Relaxed structures from a DFT study of Al(CH3)2BrCl adsorbed on Al/Sc-terminated Al3Sc(111)

They can include metastable forms and reference structures, such as a clean host or a free molecule. Learned potentials proposed many of the starting structures, and made any amorphous part.

A slab (Al49BrC2ClH6Sc16), relaxed in rev-vdW-DF2 with the first 32 atoms held:
75
Lattice="11.5808 0 0 -5.7904 10.0292 0 0 0 27.5" pbc="T T F"
Sc 0 0 6
Al 2.895 0 6
Sc 5.79 0 6
Al 8.686 0 6
Al -1.448 2.507 6
Al 1.448 2.507 6
Al 4.343 2.507 6
Al 7.238 2.507 6
Sc -2.895 5.015 6
Al 0 5.015 6
Sc 2.895 5.015 6
Al 5.79 5.015 6
Al -4.343 7.522 6
Al -1.448 7.522 6
Al 1.448 7.522 6
Al 4.343 7.522 6
Al 1.448 0.836 8.364
Al 4.343 0.836 8.364
Al 7.238 0.836 8.364
Al 10.133 0.836 8.364
Sc 0 3.343 8.364
Al 2.895 3.343 8.364
Sc 5.79 3.343 8.364
Al 8.686 3.343 8.364
Al -1.448 5.85 8.364
Al 1.448 5.85 8.364
Al 4.343 5.85 8.364
Al 7.238 5.85 8.364
Sc -2.895 8.358 8.364
Al 0 8.358 8.364
Sc 2.895 8.358 8.364
Al 5.79 8.358 8.364
Al -0.023 1.665 10.745
Al 5.8 1.688 10.736
Sc 8.676 1.668 10.713
Sc -0.007 6.702 10.705
Sc 5.797 6.686 10.713
Sc 2.89 1.689 10.759
Al -1.42 4.165 10.766
Al 1.427 4.198 10.761
Al 4.359 4.184 10.777
Al 7.198 4.157 10.775
Al -2.897 6.731 10.77
Al 2.897 6.703 10.808
Al -4.337 9.191 10.79
Al -1.477 9.181 10.759
Al 1.488 9.168 10.763
Al 4.329 9.178 10.807
Al 1.31 2.55 13.013
Sc 0.034 10.008 13.044
Al 4.477 2.463 13.144
Sc 8.68 5.021 13.052
Al -1.458 2.559 13.188
Al -0.04 5.019 13.199
Sc 2.886 4.962 13.201
Al 5.803 4.988 13.221
Al -4.302 7.526 13.211
Al 1.474 7.519 13.245
Al 4.33 7.511 13.247
Al -2.819 9.984 13.17
Al 2.889 9.983 13.222
Sc 0.023 0.027 13.254
Al 7.248 2.508 13.281
Al -1.458 7.526 13.27
Br 2.873 3.531 15.641
Cl 0.537 0.349 15.794
H -0.859 3.715 15.956
Al 1.048 2.272 16.952
C -0.505 3.456 16.966
H -1.345 2.977 17.497
H -0.272 4.399 17.487
H 2.968 1.061 18.161
C 2.101 1.661 18.477
H 1.489 1.032 19.143
H 2.478 2.507 19.072

A slab (Al49BrC2ClH6Sc16), relaxed in rev-vdW-DF2 with the first 32 atoms held:
75
Lattice="11.5808 0 0 -5.7904 10.0292 0 0 0 27.5" pbc="T T F"
Sc 0 0 6
Al 2.895 0 6
Sc 5.79 0 6
Al 8.686 0 6
Al -1.448 2.507 6
Al 1.448 2.507 6
Al 4.343 2.507 6
Al 7.238 2.507 6
Sc -2.895 5.015 6
Al 0 5.015 6
Sc 2.895 5.015 6
Al 5.79 5.015 6
Al -4.343 7.522 6
Al -1.448 7.522 6
Al 1.448 7.522 6
Al 4.343 7.522 6
Al 1.448 0.836 8.364
Al 4.343 0.836 8.364
Al 7.238 0.836 8.364
Al 10.133 0.836 8.364
Sc 0 3.343 8.364
Al 2.895 3.343 8.364
Sc 5.79 3.343 8.364
Al 8.686 3.343 8.364
Al -1.448 5.85 8.364
Al 1.448 5.85 8.364
Al 4.343 5.85 8.364
Al 7.238 5.85 8.364
Sc -2.895 8.358 8.364
Al 0 8.358 8.364
Sc 2.895 8.358 8.364
Al 5.79 8.358 8.364
Al 0.012 1.688 10.735
Sc 2.889 1.667 10.721
Al 5.772 1.664 10.745
Sc 8.687 1.692 10.747
Sc 0.005 6.69 10.713
Sc 5.781 6.698 10.707
Al -1.43 4.186 10.773
Al 1.407 4.158 10.776
Al 4.368 4.166 10.767
Al 7.213 4.191 10.769
Al -2.896 6.703 10.804
Al 2.893 6.731 10.77
Al -4.307 9.168 10.762
Al -1.464 9.176 10.8
Al 1.455 9.194 10.789
Al 4.31 9.181 10.762
Al 7.117 2.52 13.036
Sc -5.768 10.009 13.046
Al -1.314 2.469 13.135
Sc 2.886 5.025 13.052
Sc 5.799 0.015 13.243
Al 4.339 2.575 13.188
Al 0.01 4.991 13.219
Al 5.746 5.015 13.204
Sc 8.677 4.961 13.186
Al -4.326 7.515 13.244
Al -1.47 7.504 13.241
Al 1.488 7.531 13.215
Al -2.917 9.972 13.209
Al 2.938 10.001 13.178
Al 1.455 2.506 13.287
Al 4.326 7.531 13.266
Br 8.565 3.502 15.607
Cl 5.923 0.407 15.819
H 3.656 10.021 16.163
Al 7.542 1.532 16.977
C 9.096 0.36 17.141
H 9.939 0.881 17.623
H 3.058 9.506 17.753
H 5.835 3.206 17.91
C 6.597 2.545 18.351
H 7.286 3.172 18.938
H 6.083 1.865 19.049

A slab (Al49BrC2ClH6Sc16), relaxed in rev-vdW-DF2 with the first 32 atoms held:
75
Lattice="11.5808 0 0 -5.7904 10.0292 0 0 0 27.5" pbc="T T F"
Sc 0 0 6
Al 2.895 0 6
Sc 5.79 0 6
Al 8.686 0 6
Al -1.448 2.507 6
Al 1.448 2.507 6
Al 4.343 2.507 6
Al 7.238 2.507 6
Sc -2.895 5.015 6
Al 0 5.015 6
Sc 2.895 5.015 6
Al 5.79 5.015 6
Al -4.343 7.522 6
Al -1.448 7.522 6
Al 1.448 7.522 6
Al 4.343 7.522 6
Al 1.448 0.836 8.364
Al 4.343 0.836 8.364
Al 7.238 0.836 8.364
Al 10.133 0.836 8.364
Sc 0 3.343 8.364
Al 2.895 3.343 8.364
Sc 5.79 3.343 8.364
Al 8.686 3.343 8.364
Al -1.448 5.85 8.364
Al 1.448 5.85 8.364
Al 4.343 5.85 8.364
Al 7.238 5.85 8.364
Sc -2.895 8.358 8.364
Al 0 8.358 8.364
Sc 2.895 8.358 8.364
Al 5.79 8.358 8.364
Sc 2.898 1.666 10.713
Sc 8.684 1.681 10.713
Al 7.229 4.161 10.737
Sc -0.018 6.685 10.704
Al 4.338 9.217 10.745
Al 0.007 1.692 10.806
Al 5.79 1.717 10.775
Al -1.406 4.157 10.764
Al 1.434 4.169 10.808
Al 4.346 4.162 10.776
Al -2.9 6.718 10.76
Al 2.868 6.696 10.763
Sc 5.772 6.682 10.758
Al -4.338 9.19 10.79
Al -1.488 9.173 10.771
Al 1.472 9.177 10.765
Sc -2.86 4.997 13.045
Al 4.242 7.62 13.016
Sc 5.782 0.002 13.053
Al 5.894 4.918 13.14
Al -1.411 2.537 13.223
Al 1.451 2.525 13.246
Al 4.373 2.512 13.225
Al 0.016 4.995 13.245
Sc 2.936 5.049 13.2
Al -4.269 7.48 13.172
Al 1.423 7.555 13.194
Al -2.878 9.992 13.213
Al 2.847 10.008 13.187
Al 7.244 2.498 13.281
Al -1.457 7.529 13.27
Sc 5.779 9.998 13.253
Br 4.155 5.829 15.632
Cl 5.759 9.409 15.799
H 1.718 8.193 16.333
H 2.438 9.816 16.269
C 2.452 8.858 16.814
Al 4.247 8.074 16.902
H 2.098 9.054 17.84
H 6.151 7.012 18.27
C 5.188 7.487 18.508
H 4.589 6.763 19.082
H 5.396 8.345 19.168

A slab (Al49BrC2ClH6Sc16), relaxed in rev-vdW-DF2 with the first 32 atoms held:
75
Lattice="11.5808 0 0 -5.7904 10.0292 0 0 0 27.5" pbc="T T F"
Sc 0 0 6
Al 2.895 0 6
Sc 5.79 0 6
Al 8.686 0 6
Al -1.448 2.507 6
Al 1.448 2.507 6
Al 4.343 2.507 6
Al 7.238 2.507 6
Sc -2.895 5.015 6
Al 0 5.015 6
Sc 2.895 5.015 6
Al 5.79 5.015 6
Al -4.343 7.522 6
Al -1.448 7.522 6
Al 1.448 7.522 6
Al 4.343 7.522 6
Al 1.448 0.836 8.364
Al 4.343 0.836 8.364
Al 7.238 0.836 8.364
Al 10.133 0.836 8.364
Sc 0 3.343 8.364
Al 2.895 3.343 8.364
Sc 5.79 3.343 8.364
Al 8.686 3.343 8.364
Al -1.448 5.85 8.364
Al 1.448 5.85 8.364
Al 4.343 5.85 8.364
Al 7.238 5.85 8.364
Sc -2.895 8.358 8.364
Al 0 8.358 8.364
Sc 2.895 8.358 8.364
Al 5.79 8.358 8.364
Sc 2.905 1.677 10.702
Sc 8.697 1.663 10.746
Al -1.456 4.206 10.741
Sc -0.006 6.691 10.721
Sc 5.785 6.681 10.709
Al 1.45 9.175 10.737
Al 0.018 1.686 10.77
Al 5.791 1.709 10.764
Al 1.417 4.163 10.771
Al 4.378 4.162 10.765
Al 7.223 4.171 10.795
Al -2.906 6.712 10.804
Al 2.893 6.729 10.773
Al -4.337 9.191 10.8
Al -1.495 9.174 10.769
Al 4.334 9.174 10.775
Al -1.383 2.61 13.038
Sc -0.027 10.021 13.045
Sc 2.908 5.02 13.05
Al 2.792 9.935 13.134
Sc 11.539 0.037 13.19
Al 1.482 2.544 13.207
Al 7.191 2.48 13.187
Al 0.045 4.986 13.19
Al 5.761 4.981 13.215
Sc 8.69 5.005 13.247
Al 4.325 7.514 13.238
Al -4.346 7.562 13.231
Al -1.479 7.563 13.224
Al -2.918 10.021 13.243
Al 4.361 2.529 13.253
Al 1.447 7.526 13.272
Br 10.433 0.969 15.63
Cl -2.622 4.701 15.822
H 6.868 1.79 16.09
Al 9.103 2.737 16.985
C 7.326 1.93 17.082
H 7.368 0.943 17.57
H 6.647 2.569 17.669
H -0.25 3.445 18.048
C -1.212 3.075 18.431
H -1.013 2.164 19.016
H -1.609 3.837 19.122
